Relaxed structures: Fm-3m Pd(100) on Pnna GeAsSe(001)

13 cells of Pd(100) on 2 of GeAsSe(001), with [05-1] along [100]; the film is strained by +2.5% and +2.5% in the plane and −4.0% along its normal. The learned potential PET-MAD placed the film on the substrate, for up to three pairs of terminations. DFT then relaxed up to 6 Å on each side of the interface, with the rest of the substrate held and the rest of the film rigid, and the same atoms of each slab alone.

The interface (As32Ge32Pd78Se32), relaxed in r2SCAN+rVV10:
174
Lattice="10.1823 0 0 0 10.1889 0 0 0 46.08" pbc="T T F"
Se 4.739 1.583 6.9
Se 9.83 1.583 6.9
Se 2.9 8.609 6.898
Se 7.992 8.609 6.898
As 2.148 4.232 7.176
As 7.239 4.232 7.176
As 0.402 5.965 7.175
As 5.493 5.965 7.175
Ge 3.823 0 8.383
Ge 8.914 0 8.383
Ge 1.03 2.556 8.575
Ge 6.122 2.556 8.575
Ge 1.521 7.64 8.576
Ge 6.612 7.64 8.576
Ge 3.821 5.096 8.779
Ge 8.912 5.096 8.779
As 2.145 0.879 9.975
As 7.237 0.879 9.975
As 0.406 9.315 9.98
As 5.497 9.315 9.98
Se 4.718 3.491 10.254
Se 9.809 3.491 10.254
Se 2.925 6.698 10.254
Se 8.016 6.698 10.254
Se 2.181 3.502 12.877
Se 7.272 3.502 12.877
Se 0.365 6.687 12.877
Se 5.456 6.687 12.877
As 4.691 0.873 13.112
As 9.783 0.873 13.112
As 2.945 9.316 13.112
As 8.037 9.316 13.112
Ge 1.273 5.094 14.363
Ge 6.364 5.094 14.363
Ge 3.595 2.547 14.539
Ge 8.687 2.547 14.539
Ge 4.041 7.642 14.539
Ge 9.133 7.642 14.539
Ge 1.273 0 14.714
Ge 6.364 0 14.714
As 4.691 4.222 15.965
As 9.783 4.222 15.965
As 2.945 5.967 15.965
As 8.037 5.967 15.965
Se 2.181 1.592 16.2
Se 7.272 1.592 16.2
Se 0.365 8.597 16.2
Se 5.456 8.597 16.2
Se 4.726 1.592 18.799
Se 9.818 1.592 18.799
Se 2.91 8.597 18.799
Se 8.002 8.597 18.799
As 2.146 4.222 19.034
As 7.237 4.222 19.034
As 0.4 5.967 19.034
As 5.491 5.967 19.034
Ge 3.818 0 20.285
Ge 8.909 0 20.285
Ge 1.05 2.547 20.46
Ge 6.141 2.547 20.46
Ge 1.496 7.642 20.46
Ge 6.587 7.642 20.46
Ge 3.818 5.094 20.636
Ge 8.909 5.094 20.636
As 2.146 0.873 21.887
As 7.237 0.873 21.887
As 0.4 9.316 21.887
As 5.491 9.316 21.887
Se 4.726 3.502 22.122
Se 9.818 3.502 22.122
Se 2.91 6.687 22.122
Se 8.002 6.687 22.122
Se 5.471 6.659 24.685
As 2.841 9.283 24.675
Se 7.433 3.611 24.84
Se 2.283 3.72 24.823
Se 0.201 6.553 24.829
As 4.616 0.785 24.861
As 9.583 0.834 24.905
As 7.904 9.213 24.966
Ge 3.569 7.315 26
Ge 6.35 5.126 26.277
Ge 1.205 10.128 26.296
Ge 3.612 2.487 26.351
Ge 1.699 5.467 26.399
Ge 9.054 7.639 26.442
Ge 8.776 2.531 26.532
Ge 6.09 9.905 26.51
As 4.727 4.125 27.827
Se 1.941 1.628 27.927
Se 6.886 1.591 27.874
As 7.805 6.18 27.973
Se 4.925 8.225 27.99
Se 0.458 8.577 28.061
As 9.932 4.122 28.26
As 2.262 5.923 28.968
Pd 5.776 3.015 29.683
Pd 6.54 7.176 29.733
Pd 8.052 4.606 29.759
Pd 4.387 5.452 29.81
Pd 2.762 8.084 29.753
Pd 1.033 0.085 29.865
Pd 3.427 1.568 29.872
Pd 9.606 2.296 29.881
Pd 1.754 3.791 29.879
Pd 0.089 6.242 29.863
Pd 8.896 8.647 29.85
Pd 7.425 0.679 29.966
Pd 5.029 9.61 29.951
Pd 3.826 3.525 31.746
Pd 6.179 5.078 31.746
Pd 2.257 5.913 31.673
Pd 4.637 7.457 31.718
Pd 0.696 8.25 31.737
Pd 9.305 0.408 31.836
Pd 5.359 1.229 31.808
Pd 1.44 1.947 31.816
Pd 7.673 2.769 31.776
Pd 10.014 4.298 31.799
Pd 8.428 6.67 31.755
Pd 6.972 9.014 31.814
Pd 3.015 9.821 31.821
Pd 1.851 3.961 33.617
Pd 4.187 5.499 33.609
Pd 0.281 6.278 33.603
Pd 2.635 7.814 33.622
Pd 8.905 8.602 33.648
Pd 4.979 9.403 33.644
Pd 7.322 0.801 33.656
Pd 3.406 1.597 33.663
Pd 9.675 2.371 33.666
Pd 5.752 3.164 33.658
Pd 8.101 4.723 33.654
Pd 6.519 7.047 33.651
Pd 1.071 10.171 33.677
Pd 9.284 0.401 35.496
Pd 5.368 1.185 35.496
Pd 1.452 1.969 35.496
Pd 7.718 2.752 35.496
Pd 3.801 3.536 35.496
Pd 10.067 4.32 35.496
Pd 6.151 5.104 35.496
Pd 2.235 5.887 35.496
Pd 8.501 6.671 35.496
Pd 4.585 7.455 35.496
Pd 0.668 8.239 35.496
Pd 6.934 9.023 35.496
Pd 3.018 9.806 35.496
Pd 1.061 0.008 37.346
Pd 7.327 0.792 37.346
Pd 3.411 1.576 37.346
Pd 9.677 2.36 37.346
Pd 5.76 3.143 37.346
Pd 1.844 3.927 37.346
Pd 8.11 4.711 37.346
Pd 4.194 5.495 37.346
Pd 0.278 6.278 37.346
Pd 6.544 7.062 37.346
Pd 2.627 7.846 37.346
Pd 8.893 8.63 37.346
Pd 4.977 9.413 37.346
Pd 9.286 0.4 39.187
Pd 5.369 1.184 39.187
Pd 1.453 1.968 39.187
Pd 7.719 2.752 39.187
Pd 3.803 3.535 39.187
Pd 10.069 4.319 39.187
Pd 6.153 5.103 39.187
Pd 2.236 5.887 39.187
Pd 8.502 6.671 39.187
Pd 4.586 7.454 39.187
Pd 0.67 8.238 39.187
Pd 6.936 9.022 39.187
Pd 3.02 9.806 39.187

The strained slab of Fm-3m Pd(100) alone (Pd78), relaxed in r2SCAN+rVV10:
78
Lattice="10.1823 0 0 0 10.1889 0 0 0 22.4" pbc="T T F"
Pd 1.047 0.022 6.582
Pd 7.318 0.806 6.585
Pd 3.4 1.589 6.582
Pd 9.664 2.378 6.582
Pd 5.752 3.159 6.588
Pd 1.835 3.943 6.58
Pd 8.105 4.718 6.583
Pd 4.186 5.507 6.584
Pd 0.269 6.295 6.582
Pd 6.536 7.076 6.583
Pd 2.616 7.859 6.582
Pd 8.881 8.644 6.584
Pd 4.969 9.426 6.583
Pd 9.276 0.416 8.426
Pd 5.357 1.195 8.425
Pd 1.442 1.981 8.423
Pd 7.709 2.764 8.428
Pd 3.79 3.546 8.426
Pd 10.061 4.332 8.424
Pd 6.146 5.116 8.423
Pd 2.226 5.899 8.425
Pd 8.494 6.681 8.424
Pd 4.575 7.465 8.424
Pd 0.659 8.252 8.426
Pd 6.925 9.033 8.425
Pd 3.008 9.817 8.422
Pd 1.051 0.02 10.276
Pd 7.315 0.803 10.275
Pd 3.399 1.586 10.276
Pd 9.667 2.371 10.276
Pd 5.749 3.155 10.275
Pd 1.834 3.938 10.277
Pd 8.101 4.722 10.277
Pd 4.184 5.506 10.276
Pd 0.267 6.291 10.277
Pd 6.535 7.073 10.276
Pd 2.617 7.857 10.277
Pd 8.883 8.641 10.276
Pd 4.965 9.424 10.276
Pd 9.275 0.41 12.129
Pd 5.359 1.194 12.129
Pd 1.443 1.978 12.129
Pd 7.709 2.762 12.129
Pd 3.792 3.545 12.129
Pd 10.058 4.329 12.129
Pd 6.142 5.113 12.129
Pd 2.226 5.897 12.129
Pd 8.492 6.68 12.129
Pd 4.576 7.464 12.129
Pd 0.659 8.248 12.129
Pd 6.925 9.032 12.129
Pd 3.009 9.815 12.129
Pd 1.052 0.018 13.979
Pd 7.318 0.801 13.979
Pd 3.402 1.585 13.979
Pd 9.668 2.369 13.979
Pd 5.751 3.153 13.979
Pd 1.835 3.936 13.979
Pd 8.101 4.72 13.979
Pd 4.185 5.504 13.979
Pd 0.269 6.288 13.979
Pd 6.535 7.071 13.979
Pd 2.618 7.855 13.979
Pd 8.884 8.639 13.979
Pd 4.968 9.423 13.979
Pd 9.277 0.41 15.82
Pd 5.36 1.193 15.82
Pd 1.444 1.977 15.82
Pd 7.71 2.761 15.82
Pd 3.794 3.545 15.82
Pd 10.06 4.328 15.82
Pd 6.144 5.112 15.82
Pd 2.227 5.896 15.82
Pd 8.493 6.68 15.82
Pd 4.577 7.463 15.82
Pd 0.661 8.247 15.82
Pd 6.927 9.031 15.82
Pd 3.011 9.815 15.82
